Relaxed structures: P63/mmc NiAs(10-11) on I4/mmm La2BiO2(103)

5 cells of NiAs(10-11) on 3 of La2BiO2(103), with [1-543] along [3-3-1]; the film is strained by +3.8% and +3.4% in the plane and −2.8% along its normal. The learned potential PET-MAD placed the film on the substrate, for up to three pairs of terminations. DFT then relaxed up to 6 Å on each side of the interface, with the rest of the substrate held and the rest of the film rigid, and the same atoms of each slab alone.

The interface (50 As, 12 Bi, 24 La, 50 Ni and 24 O atoms), relaxed in r2SCAN+rVV10:
160
Lattice="-6.0867 -9.325 0 6.0867 -9.325 0 0 0 38.4" pbc="T T F"
O -0.004 -14.878 7.393
O -2.033 -5.553 7.393
O 2.025 -5.553 7.393
La -2.035 -13.939 8.048
La 2.023 -13.939 8.048
La -0.006 -4.614 8.048
La -0.007 -17.045 8.27
La -2.036 -7.72 8.27
La 2.022 -7.72 8.27
Bi -4.066 -10.978 8.467
Bi -0.008 -10.978 8.467
Bi 4.05 -10.978 8.467
O -4.062 -6.809 8.928
O -0.005 -6.809 8.928
O 4.053 -6.809 8.928
O -0.002 -17.256 10.542
O -2.031 -7.931 10.542
O 2.027 -7.931 10.542
Bi -0.006 -13.164 11.032
Bi -2.035 -3.839 11.032
Bi 2.023 -3.839 11.032
La -2.034 -10.209 11.308
La 2.024 -10.209 11.308
La -0.005 -0.884 11.308
La -4.063 -7.027 11.368
La -0.005 -7.027 11.368
La 4.053 -7.027 11.368
O -4.06 -9.249 12.081
O -0.002 -9.249 12.081
O 4.056 -9.249 12.081
O -2.034 -10.609 13.637
O 2.015 -10.615 13.616
O 0.002 -1.248 13.645
Bi 2.024 -6.501 14.173
Bi 0.003 -15.857 14.271
La 2.019 -12.898 14.344
Bi -2.058 -6.544 14.255
La 0.005 -3.514 14.336
La -2.038 -12.89 14.379
La -4.048 -9.671 14.426
La -0.001 -9.697 14.395
La 4.031 -9.663 14.416
O 0 -11.969 15.137
O 4.024 -11.928 15.111
O -4.037 -11.924 15.178
O -0.038 -3.936 16.599
O -1.989 -13.377 16.69
O 2.018 -13.402 16.666
La -0.023 -6.242 17.181
Bi -6.046 -9.263 17.312
La 3.964 -6.349 17.315
Bi 1.683 -9.298 17.433
La -3.981 -6.292 17.445
La 0.016 -12.467 17.482
La 4.049 -12.407 17.462
La 2.014 -3.162 17.543
Bi -1.652 -9.32 17.595
O 1.985 -5.463 17.76
O -2.001 -5.388 18.112
O 0.007 -14.803 18.33
As 5.482 -9.062 19.985
As -0.564 -14.688 20.121
As -0.488 -10.871 20.054
As -0.24 -7.208 20.15
Ni -1.995 -5.318 20.145
As -0.276 -3.341 20.098
As 2.6 -9.117 20.215
As 2.529 -12.77 20.329
As -3.408 -10.838 20.324
Ni -1.958 -8.91 20.285
Ni -1.997 -12.722 20.385
Ni 4.057 -10.999 20.442
As -3.522 -7.177 20.422
Ni 4.001 -7.217 20.401
As 2.627 -5.284 20.423
Ni 0.325 -16.511 21.438
Ni 0.341 -12.838 21.454
Ni 0.346 -9.091 21.474
Ni 0.311 -5.26 21.464
Ni 0.323 -1.501 21.502
As -1.995 -5.291 22.464
As -1.923 -9.024 22.61
As -1.846 -12.767 22.681
Ni 2.569 -12.682 22.71
Ni -3.503 -10.954 22.71
As 4.227 -10.883 22.705
Ni 2.578 -8.961 22.737
As 4.258 -7.17 22.709
Ni -3.551 -7.165 22.765
Ni 2.589 -5.332 22.767
As 0.882 -10.913 22.904
As -5.155 -9.027 22.938
As 0.867 -7.162 22.868
As 0.901 -3.422 22.897
As 0.932 -14.637 22.952
Ni -1.341 -7.141 24.026
Ni -1.347 -3.474 24.043
Ni -1.355 -14.625 24.128
Ni -1.365 -10.873 24.089
Ni 4.705 -9.043 24.129
As 2.498 -12.759 25.137
As -3.589 -10.894 25.137
As 2.498 -9.029 25.137
As -3.589 -7.164 25.137
As 2.498 -5.299 25.137
Ni 0.847 -14.625 25.324
Ni 0.847 -10.895 25.324
Ni -5.24 -9.03 25.324
Ni 0.847 -7.165 25.324
Ni 0.847 -3.435 25.324
As -0.805 -16.49 25.512
As -0.805 -12.76 25.512
As -0.805 -9.03 25.512
As -0.805 -5.3 25.512
As -0.805 -1.57 25.512
Ni -3.046 -12.761 26.608
Ni 3.041 -10.896 26.608
Ni -3.046 -9.031 26.608
Ni 3.041 -7.166 26.608
Ni -3.046 -5.301 26.608
As 0.824 -14.625 27.733
As 0.824 -10.895 27.733
As -5.263 -9.03 27.733
As 0.824 -7.165 27.733
As 0.824 -3.435 27.733
Ni -0.852 -16.484 27.898
Ni -0.852 -12.754 27.898
Ni -0.852 -9.024 27.898
Ni -0.852 -5.294 27.898
Ni -0.852 -1.564 27.898
As -2.57 -14.624 28.006
As 3.516 -12.759 28.006
As -2.57 -10.894 28.006
As 3.516 -9.029 28.006
As -2.57 -7.164 28.006
Ni 1.386 -16.491 29.192
Ni 1.386 -12.761 29.192
Ni -4.701 -10.896 29.192
Ni 1.386 -9.031 29.192
Ni 1.386 -5.301 29.192
As -0.931 -16.488 30.274
Ni -2.461 -14.621 30.319
As -0.931 -12.758 30.274
Ni 3.626 -12.756 30.319
Ni -2.461 -10.891 30.319
As -0.931 -9.028 30.274
Ni 3.626 -9.026 30.319
Ni -2.461 -7.161 30.319
As -0.931 -5.298 30.274
As -0.931 -1.568 30.274
As 2.242 -14.621 30.808
As -3.844 -12.756 30.808
As 2.242 -10.891 30.808
As -3.844 -9.026 30.808
As 2.242 -7.161 30.808
Ni 0.044 -18.353 31.035
Ni 0.044 -14.623 31.035
Ni 0.044 -10.893 31.035
Ni 0.044 -7.163 31.035
Ni 0.044 -3.433 31.035

The strained slab of P63/mmc NiAs(10-11) alone (50 As and 50 Ni atoms), relaxed in r2SCAN+rVV10:
100
Lattice="-6.0867 -9.325 0 6.0867 -9.325 0 0 0 25.6" pbc="T T F"
As -0.563 -14.634 7.303
As -0.561 -10.903 7.303
As 5.53 -9.039 7.306
As -0.556 -7.173 7.306
As -0.553 -3.443 7.307
As 2.607 -12.769 7.61
As -3.475 -10.9 7.609
As 2.609 -9.041 7.609
As -3.478 -7.17 7.609
As 2.613 -5.309 7.608
Ni -2.038 -12.766 7.7
Ni 4.048 -10.906 7.699
Ni -2.038 -9.033 7.7
Ni 4.048 -7.177 7.7
Ni -2.038 -5.306 7.699
Ni 0.29 -16.496 8.693
Ni 0.291 -12.769 8.692
Ni 0.291 -9.041 8.693
Ni 0.29 -5.309 8.694
Ni 0.289 -1.577 8.695
As -1.929 -12.765 9.94
As 4.155 -10.9 9.939
As -1.93 -9.035 9.939
As 4.158 -7.17 9.94
As -1.932 -5.304 9.939
Ni 2.505 -12.764 10.008
Ni -3.582 -10.902 10.007
Ni 2.505 -9.034 10.007
Ni -3.582 -7.171 10.007
Ni 2.505 -5.305 10.006
As 0.844 -14.632 10.122
As 0.843 -10.902 10.122
As -5.244 -9.036 10.121
As 0.842 -7.173 10.121
As 0.844 -3.442 10.121
Ni -1.391 -14.63 11.375
Ni -1.391 -10.899 11.375
Ni 4.696 -9.035 11.375
Ni -1.39 -7.17 11.375
Ni -1.39 -3.44 11.375
As 2.463 -12.763 12.404
As -3.623 -10.898 12.404
As 2.463 -9.033 12.404
As -3.624 -7.168 12.404
As 2.463 -5.303 12.404
Ni 0.812 -14.63 12.591
Ni 0.812 -10.9 12.591
Ni -5.274 -9.035 12.591
Ni 0.812 -7.17 12.591
Ni 0.812 -3.44 12.591
As -0.84 -16.494 12.779
As -0.84 -12.764 12.779
As -0.84 -9.034 12.779
As -0.84 -5.304 12.779
As -0.84 -1.574 12.779
Ni -3.08 -12.765 13.875
Ni 3.007 -10.9 13.875
Ni -3.08 -9.035 13.875
Ni 3.007 -7.17 13.875
Ni -3.08 -5.305 13.875
As 0.79 -14.63 15
As 0.79 -10.899 15
As -5.297 -9.034 15
As 0.79 -7.169 15
As 0.79 -3.439 15
Ni -0.887 -16.488 15.164
Ni -0.887 -12.758 15.164
Ni -0.887 -9.028 15.164
Ni -0.887 -5.298 15.164
Ni -0.887 -1.568 15.164
As -2.605 -14.628 15.273
As 3.482 -12.763 15.273
As -2.605 -10.898 15.273
As 3.482 -9.033 15.273
As -2.605 -7.168 15.273
Ni 1.352 -16.496 16.459
Ni 1.352 -12.766 16.459
Ni -4.735 -10.901 16.459
Ni 1.352 -9.036 16.459
Ni 1.352 -5.306 16.459
As -0.966 -16.492 17.541
As -0.966 -12.762 17.541
As -0.966 -9.032 17.541
As -0.966 -5.302 17.541
As -0.966 -1.572 17.541
Ni -2.495 -14.625 17.585
Ni 3.592 -12.76 17.585
Ni -2.495 -10.895 17.585
Ni 3.592 -9.03 17.585
Ni -2.495 -7.165 17.585
As 2.208 -14.626 18.075
As 2.208 -10.896 18.075
As -3.879 -9.031 18.075
As 2.208 -7.166 18.075
As 2.208 -3.436 18.075
Ni 0.009 -18.358 18.302
Ni 0.009 -14.628 18.302
Ni 0.009 -10.898 18.302
Ni 0.009 -7.168 18.302
Ni 0.009 -3.438 18.302

The interface (50 As, 12 Bi, 24 La, 50 Ni and 24 O atoms), relaxed in r2SCAN+rVV10:
160
Lattice="-6.0867 -9.325 0 6.0867 -9.325 0 0 0 38.4" pbc="T T F"
O -0.004 -14.878 7.496
O -2.033 -5.553 7.496
O 2.025 -5.553 7.496
La -2.035 -13.939 8.152
La 2.023 -13.939 8.152
La -0.006 -4.614 8.152
La -0.007 -17.045 8.374
La -2.036 -7.72 8.374
La 2.022 -7.72 8.374
Bi -4.066 -10.978 8.571
Bi -0.008 -10.978 8.571
Bi 4.05 -10.978 8.571
O -4.062 -6.809 9.031
O -0.005 -6.809 9.031
O 4.053 -6.809 9.031
O -0.002 -17.256 10.645
O -2.031 -7.931 10.645
O 2.027 -7.931 10.645
Bi -0.006 -13.164 11.135
Bi -2.035 -3.839 11.135
Bi 2.023 -3.839 11.135
La -2.034 -10.209 11.412
La 2.024 -10.209 11.412
La -0.005 -0.884 11.412
La -4.063 -7.027 11.472
La -0.005 -7.027 11.472
La 4.053 -7.027 11.472
O -4.06 -9.249 12.184
O -0.002 -9.249 12.184
O 4.056 -9.249 12.184
O -2.034 -10.596 13.746
O 2.025 -10.585 13.742
O 0.009 -1.25 13.744
Bi 0.02 -15.812 14.264
Bi -2.04 -6.532 14.336
Bi 2.013 -6.5 14.294
La 2.043 -12.866 14.442
La -2.05 -12.869 14.469
La -4.05 -9.671 14.527
La -0.006 -9.677 14.527
La 4.051 -9.65 14.521
La 0.015 -3.517 14.464
O -0.003 -11.949 15.249
O 4.063 -11.901 15.24
O -4.05 -11.928 15.293
O 2.083 -13.334 16.725
O -0.002 -4.012 16.738
O -2.068 -13.38 16.77
La 4.11 -6.378 17.273
La -0.088 -6.295 17.328
La -3.995 -6.326 17.396
Bi -5.994 -9.406 17.451
La 0.017 -12.572 17.562
La 4.062 -12.417 17.595
Bi 1.794 -9.25 17.553
Bi -1.934 -9.372 17.746
La 2.014 -3.227 17.679
O 0.056 -14.893 17.831
O 2 -5.641 18.045
O -2.029 -5.398 18.251
Ni -4.203 -9.181 19.378
Ni 2.037 -7.136 19.371
Ni 1.75 -10.778 19.682
As -0.463 -10.893 20.233
Ni -1.873 -5.367 20.245
As 5.754 -9.09 20.264
As -0.329 -3.402 20.264
As -0.405 -14.622 20.432
As -0.147 -7.166 20.414
As 2.589 -12.656 20.54
Ni -1.81 -8.882 20.467
Ni -1.885 -12.764 20.607
Ni 4.162 -10.922 20.641
As -3.554 -7.331 20.569
Ni 4.285 -7.256 20.593
As -3.39 -10.869 20.651
As 2.634 -8.963 20.701
As 2.835 -5.456 20.777
Ni 1.76 -3.535 21.241
Ni 1.893 -14.633 21.344
Ni 0.346 -9.142 21.767
Ni 0.05 -5.293 21.919
Ni 0.237 -1.547 21.865
Ni 0.215 -16.47 21.963
Ni 0.212 -12.748 21.957
As -2.113 -5.328 22.757
As -1.944 -9.053 22.868
As -1.906 -12.759 23.003
Ni 2.492 -12.675 23.029
Ni -3.582 -10.95 23.045
As 4.14 -10.898 22.974
Ni -3.594 -7.292 23.019
As 4.147 -7.173 23.006
Ni 2.484 -8.907 23.094
Ni 2.423 -5.4 23.09
As 0.753 -7.183 23.206
As 0.872 -10.888 23.288
As -5.21 -9.064 23.273
As 0.762 -3.455 23.326
As 0.718 -14.611 23.352
Ni -1.442 -7.145 24.339
Ni -1.448 -3.509 24.33
Ni -1.439 -10.872 24.404
Ni -1.488 -14.626 24.452
Ni 4.622 -9.08 24.455
As 2.407 -12.773 25.466
As -3.68 -10.908 25.466
As 2.407 -9.043 25.466
As -3.68 -7.178 25.466
As 2.407 -5.313 25.466
Ni 0.756 -14.64 25.653
Ni 0.756 -10.91 25.653
Ni -5.331 -9.045 25.653
Ni 0.756 -7.18 25.653
Ni 0.756 -3.45 25.653
As -0.896 -16.504 25.841
As -0.896 -12.774 25.841
As -0.896 -9.044 25.841
As -0.896 -5.314 25.841
As -0.896 -1.584 25.841
Ni -3.124 -12.772 26.863
Ni 2.963 -10.907 26.863
Ni -3.124 -9.042 26.863
Ni 2.963 -7.177 26.863
Ni -3.124 -5.312 26.863
As 0.755 -14.64 28.102
As 0.755 -10.91 28.102
As -5.331 -9.045 28.102
As 0.755 -7.18 28.102
As 0.755 -3.45 28.102
Ni -0.949 -16.501 28.216
Ni -0.949 -12.771 28.216
Ni -0.949 -9.041 28.216
Ni -0.949 -5.311 28.216
Ni -0.949 -1.581 28.216
As -2.612 -14.637 28.31
As 3.475 -12.773 28.31
As -2.612 -10.908 28.31
As 3.475 -9.043 28.31
As -2.612 -7.178 28.31
Ni 1.271 -16.506 29.526
Ni 1.271 -12.776 29.526
Ni -4.816 -10.911 29.526
Ni 1.271 -9.046 29.526
Ni 1.271 -5.316 29.526
As -1.087 -16.507 30.609
Ni -2.524 -14.639 30.559
As -1.087 -12.777 30.609
Ni 3.562 -12.774 30.559
Ni -2.524 -10.909 30.559
As 4.999 -10.912 30.609
As -1.087 -9.047 30.609
Ni 3.562 -9.044 30.559
Ni -2.524 -7.178 30.559
As -1.087 -5.317 30.609
As 2.103 -14.639 30.933
As 2.103 -10.909 30.933
As -3.984 -9.044 30.933
As 2.103 -7.179 30.933
As 2.103 -3.449 30.933

The strained slab of P63/mmc NiAs(10-11) alone (50 As and 50 Ni atoms), relaxed in r2SCAN+rVV10:
100
Lattice="-6.0867 -9.325 0 6.0867 -9.325 0 0 0 24" pbc="T T F"
As 2.723 -12.775 6.562
As -3.37 -10.908 6.589
As 2.717 -9.04 6.601
As -3.369 -7.172 6.571
As 2.734 -5.309 6.558
As -0.341 -14.635 6.711
As -0.356 -10.902 6.703
As 5.726 -9.043 6.702
As -0.35 -7.175 6.704
As -0.343 -3.447 6.708
Ni -1.835 -12.77 7.001
Ni 4.241 -10.916 7.019
Ni -1.848 -9.034 7.023
Ni 4.246 -7.173 7.013
Ni -1.831 -5.309 6.989
Ni 1.86 -10.918 7.634
Ni -4.232 -9.036 7.627
Ni 1.869 -7.161 7.645
Ni 1.903 -14.633 7.682
Ni 1.886 -3.458 7.663
Ni 0.195 -16.494 8.323
Ni 0.189 -12.777 8.327
Ni 0.199 -9.04 8.32
Ni 0.182 -5.309 8.333
Ni 0.198 -1.584 8.321
As -2.033 -12.772 9.287
As 4.072 -10.908 9.302
As -2.013 -9.041 9.305
As 4.065 -7.175 9.297
As -2.044 -5.311 9.278
Ni 2.456 -9.044 9.447
Ni 2.445 -12.751 9.466
Ni -3.633 -10.893 9.453
Ni -3.639 -7.198 9.463
Ni 2.446 -5.318 9.465
As 0.751 -14.635 9.715
As 0.765 -10.906 9.709
As -5.321 -9.04 9.707
As 0.763 -7.175 9.711
As 0.758 -3.447 9.713
Ni -1.49 -14.634 10.795
Ni -1.489 -10.911 10.793
Ni 4.597 -9.041 10.795
Ni -1.488 -7.17 10.791
Ni -1.489 -3.454 10.792
As 2.38 -12.771 11.865
As -3.706 -10.906 11.865
As 2.38 -9.041 11.865
As -3.706 -7.176 11.865
As 2.38 -5.311 11.865
Ni 0.729 -14.637 12.052
Ni 0.729 -10.907 12.052
Ni -5.357 -9.042 12.052
Ni 0.729 -7.177 12.052
Ni 0.729 -3.447 12.052
As -0.923 -16.502 12.24
As -0.923 -12.772 12.24
As -0.923 -9.042 12.24
As -0.923 -5.312 12.24
As -0.923 -1.582 12.24
Ni -3.15 -12.77 13.262
Ni 2.936 -10.905 13.262
Ni -3.151 -9.04 13.262
Ni 2.936 -7.175 13.262
Ni -3.15 -5.31 13.262
As 0.729 -14.638 14.501
As 0.729 -10.908 14.501
As -5.358 -9.043 14.501
As 0.729 -7.178 14.501
As 0.729 -3.448 14.501
Ni -0.975 -16.499 14.616
Ni -0.975 -12.769 14.616
Ni -0.975 -9.039 14.616
Ni -0.975 -5.309 14.616
Ni -0.975 -1.579 14.616
As 3.449 -12.77 14.709
As -2.638 -10.905 14.709
As 3.449 -9.04 14.709
As -2.638 -7.175 14.709
As 3.449 -5.31 14.709
Ni 1.244 -16.504 15.925
Ni 1.244 -12.774 15.925
Ni -4.842 -10.909 15.925
Ni 1.244 -9.044 15.925
Ni 1.244 -5.314 15.925
As -1.114 -16.505 17.008
Ni -2.551 -14.636 16.958
As -1.114 -12.775 17.008
Ni 3.536 -12.771 16.958
Ni -2.551 -10.906 16.958
As 4.973 -10.91 17.008
As -1.114 -9.045 17.008
Ni 3.536 -9.041 16.958
Ni -2.551 -7.176 16.958
As -1.114 -5.314 17.008
As 2.076 -14.637 17.332
As 2.076 -10.907 17.332
As -4.011 -9.042 17.332
As 2.076 -7.177 17.332
As 2.076 -3.447 17.332
